Relaxed structures from a DFT study of Rh(acac)(CO)2 adsorbed on Rh(111) precovered with 5.7 NH per nm²

They can include metastable forms and reference structures, such as a clean host or a free molecule. Learned potentials proposed many of the starting structures, and made any amorphous part.

A slab (C7H16N9O4Rh101), relaxed in rev-vdW-DF2 with the first 50 atoms held:
137
Lattice="13.4753 0 0 -6.7377 11.67 0 0 0 27.5" pbc="T T F"
Rh 0 1.556 6
Rh 2.695 1.556 6
Rh 5.39 1.556 6
Rh 8.085 1.556 6
Rh 10.78 1.556 6
Rh -1.347 3.89 6
Rh 1.348 3.89 6
Rh 4.043 3.89 6
Rh 6.738 3.89 6
Rh 9.433 3.89 6
Rh -2.695 6.224 6
Rh 0 6.224 6
Rh 2.695 6.224 6
Rh 5.39 6.224 6
Rh 8.085 6.224 6
Rh -4.043 8.558 6
Rh -1.347 8.558 6
Rh 1.348 8.558 6
Rh 4.043 8.558 6
Rh 6.738 8.558 6
Rh -5.39 10.892 6
Rh -2.695 10.892 6
Rh 0 10.892 6
Rh 2.695 10.892 6
Rh 5.39 10.892 6
Rh 1.348 0.778 8.2
Rh 4.043 0.778 8.2
Rh 6.738 0.778 8.2
Rh 9.433 0.778 8.2
Rh 12.128 0.778 8.2
Rh 0 3.112 8.2
Rh 2.695 3.112 8.2
Rh 5.39 3.112 8.2
Rh 8.085 3.112 8.2
Rh 10.78 3.112 8.2
Rh -1.347 5.446 8.2
Rh 1.348 5.446 8.2
Rh 4.043 5.446 8.2
Rh 6.738 5.446 8.2
Rh 9.433 5.446 8.2
Rh -2.695 7.78 8.2
Rh 0 7.78 8.2
Rh 2.695 7.78 8.2
Rh 5.39 7.78 8.2
Rh 8.085 7.78 8.2
Rh -4.043 10.114 8.2
Rh -1.347 10.114 8.2
Rh 1.348 10.114 8.2
Rh 4.043 10.114 8.2
Rh 6.738 10.114 8.2
Rh 0 0.001 10.334
Rh 2.682 0.007 10.385
Rh 5.388 0.008 10.368
Rh 8.087 0 10.384
Rh 10.782 0 10.365
Rh 1.341 2.329 10.359
Rh 4.049 2.337 10.365
Rh 6.739 2.334 10.352
Rh 9.431 2.334 10.359
Rh 12.126 2.33 10.39
Rh -2.694 4.672 10.366
Rh -0.003 4.669 10.385
Rh 2.689 4.676 10.361
Rh 5.388 4.663 10.386
Rh 8.083 4.664 10.37
Rh -4.041 7.007 10.354
Rh -1.348 7.005 10.4
Rh 1.339 7.003 10.354
Rh 4.035 7.001 10.369
Rh 6.739 6.998 10.362
Rh -2.713 9.337 10.371
Rh 0.006 9.332 10.358
Rh 2.69 9.332 10.386
Rh 5.389 9.341 10.355
Rh 8.078 9.341 10.399
Rh 9.423 3.902 12.5
Rh -0.038 1.581 12.609
Rh 2.749 1.56 12.619
Rh 5.408 1.583 12.607
Rh 10.757 1.601 12.618
Rh 1.357 3.836 12.6
Rh -1.342 3.862 12.612
Rh 6.724 3.947 12.605
Rh 4.023 3.956 12.616
Rh 2.678 6.243 12.599
Rh 5.371 6.218 12.627
Rh 8.081 6.19 12.61
Rh 6.711 8.545 12.594
Rh -4.093 8.569 12.623
Rh -1.359 8.625 12.586
Rh 1.384 8.589 12.606
Rh 4.057 8.619 12.616
Rh -5.351 10.893 12.615
Rh -2.724 10.932 12.638
Rh -0.011 10.861 12.59
Rh 2.7 10.881 12.625
Rh 5.4 10.912 12.605
Rh 8.075 1.562 12.724
Rh -2.698 6.24 12.726
Rh 0.001 6.234 12.717
N 0.021 0.011 13.806
N 2.711 3.119 13.845
N 5.37 7.787 13.844
N -1.36 10.155 13.839
N 9.485 0.754 13.871
N 6.676 2.421 13.857
N -1.354 5.364 13.895
N 9.336 7.032 13.861
N 1.418 7.068 13.857
H 13.462 0.016 14.833
H 9.511 0.739 14.898
H 6.624 2.439 14.883
H 2.68 3.142 14.871
H -1.352 5.337 14.922
H 9.243 7.029 14.884
H 1.512 7.101 14.88
H 5.379 7.808 14.869
H -1.331 10.173 14.869
H 3.301 0.672 15.594
H -3.119 10.065 16.139
H -0.941 7.578 16.182
H -2.705 7.794 16.195
H 4.257 1.942 16.434
C 3.685 1.013 16.567
C -1.804 7.844 16.817
C -2.349 10.294 16.877
H 2.832 1.238 17.23
C -2.182 11.646 17.223
C -1.59 9.226 17.376
H -1.86 7.113 17.635
O 5.403 0.432 18.073
O -0.669 9.306 18.267
Rh -0.029 11.005 19.187
C 7.307 0.866 20.022
C 1.154 10.021 20.204
O 7.681 1.825 20.54
O 1.892 9.401 20.833
